Relaxed structures: Fm-3m RbCl(100) on P42/mnm ZnSb2O6(100)

2 cells of RbCl(100) on 1 of ZnSb2O6(100), with [011] along [010]; the film is strained by +0.7% and +0.3% in the plane and +0.1% along its normal. The learned potential PET-MAD placed the film on the substrate, for up to three pairs of terminations. DFT then relaxed up to 6 Å on each side of the interface, with the rest of the substrate held and the rest of the film rigid, and the same atoms of each slab alone.

The interface (12 Cl, 48 O, 12 Rb, 16 Sb and 8 Zn atoms), relaxed in r2SCAN+rVV10:
96
Lattice="4.6675 0 0 0 9.299 0 0 0 51.2" pbc="T T F"
O 2.943 2.947 6.862
O 2.948 6.352 6.863
O 3.112 0 7.025
Zn 2.572 4.65 7.701
Sb 2.387 1.566 8.011
Sb 2.388 7.731 8.011
O 1.287 0 8.727
O 1.242 3.003 8.805
O 1.242 6.295 8.803
O 3.711 4.65 9.429
O 3.666 1.577 9.476
O 3.665 7.724 9.476
Sb 4.65 3.098 10.31
Sb 4.65 6.203 10.309
Zn 0.031 0.002 10.364
O 0.945 1.612 11.233
O 0.886 4.651 11.182
O 0.945 7.689 11.232
O 3.271 3.051 11.744
O 3.272 6.248 11.745
O 3.228 0.001 11.788
Sb 2.334 1.559 12.662
Zn 2.334 4.65 12.662
Sb 2.334 7.74 12.662
O 1.449 0 13.547
O 1.404 3.04 13.592
O 1.404 6.259 13.592
O 3.737 1.609 14.066
O 3.783 4.65 14.111
O 3.737 7.689 14.066
Zn 0 0 14.996
Sb 0 3.091 14.996
Sb 0 6.208 14.996
O 0.93 1.609 15.926
O 0.885 4.65 15.88
O 0.93 7.689 15.926
O 3.218 0 16.445
O 3.264 3.04 16.4
O 3.264 6.259 16.4
Sb 2.334 1.559 17.33
Zn 2.334 4.65 17.33
Sb 2.334 7.74 17.33
O 1.449 0 18.214
O 1.404 3.04 18.26
O 1.404 6.259 18.26
O 3.737 1.609 18.733
O 3.737 7.689 18.733
O 3.783 4.65 18.779
Zn 0 0 19.663
Sb 0 3.091 19.663
Sb 0 6.208 19.663
O 0.954 1.597 20.549
O 0.895 4.648 20.534
O 0.946 7.686 20.581
O 3.303 3.036 21.095
O 3.278 6.259 21.106
O 3.238 9.257 21.152
Sb 2.343 1.531 21.955
Zn 2.344 4.672 21.993
Sb 2.293 7.714 22.05
O 1.377 0.026 22.838
O 1.355 3.041 22.788
O 1.272 6.24 22.892
O 3.597 1.635 23.478
O 3.632 4.657 23.613
O 3.556 7.66 23.56
Sb 0.071 3.112 24.213
Zn 0.128 0.065 24.418
Sb 0.017 6.246 24.447
O 0.927 4.614 25.169
O 0.798 7.756 25.287
O 0.613 1.757 25.409
Cl 3.379 6.016 26.697
Rb 1.255 3.485 27.711
Rb 1.268 8.538 27.773
Cl 3.555 1.365 28.229
Cl 1.249 3.726 31.179
Rb 3.583 5.979 31.216
Cl 1.249 8.238 31.192
Rb 3.585 1.337 31.286
Cl 3.585 1.326 34.49
Rb 1.251 3.651 34.49
Cl 3.585 5.975 34.49
Rb 1.251 8.3 34.49
Rb 3.585 1.326 37.771
Cl 1.251 3.651 37.771
Rb 3.585 5.975 37.771
Cl 1.251 8.3 37.771
Cl 3.58 1.326 41.061
Rb 1.263 3.659 41.057
Cl 3.58 5.976 41.061
Rb 1.263 8.309 41.057
Rb 3.585 1.326 44.32
Cl 1.25 3.65 44.322
Rb 3.585 5.976 44.32
Cl 1.25 8.299 44.322

The strained slab of Fm-3m RbCl(100) alone (12 Cl and 12 Rb atoms), relaxed in r2SCAN+rVV10:
24
Lattice="4.6675 0 0 0 9.299 0 0 0 30.24" pbc="T T F"
Cl 3.578 1.326 6.937
Rb 1.247 3.65 6.94
Cl 3.575 5.977 6.934
Rb 1.242 8.3 6.939
Rb 3.584 1.308 10.194
Cl 1.248 3.637 10.185
Rb 3.587 5.962 10.194
Cl 1.251 8.289 10.18
Cl 3.592 1.307 13.475
Rb 1.259 3.632 13.475
Cl 3.592 5.957 13.475
Rb 1.259 8.281 13.475
Rb 3.592 1.307 16.756
Cl 1.259 3.632 16.756
Rb 3.592 5.957 16.756
Cl 1.259 8.281 16.756
Cl 3.587 1.307 20.046
Rb 1.27 3.641 20.042
Cl 3.587 5.957 20.046
Rb 1.27 8.29 20.042
Rb 3.592 1.307 23.305
Cl 1.257 3.631 23.306
Rb 3.592 5.957 23.305
Cl 1.257 8.28 23.306
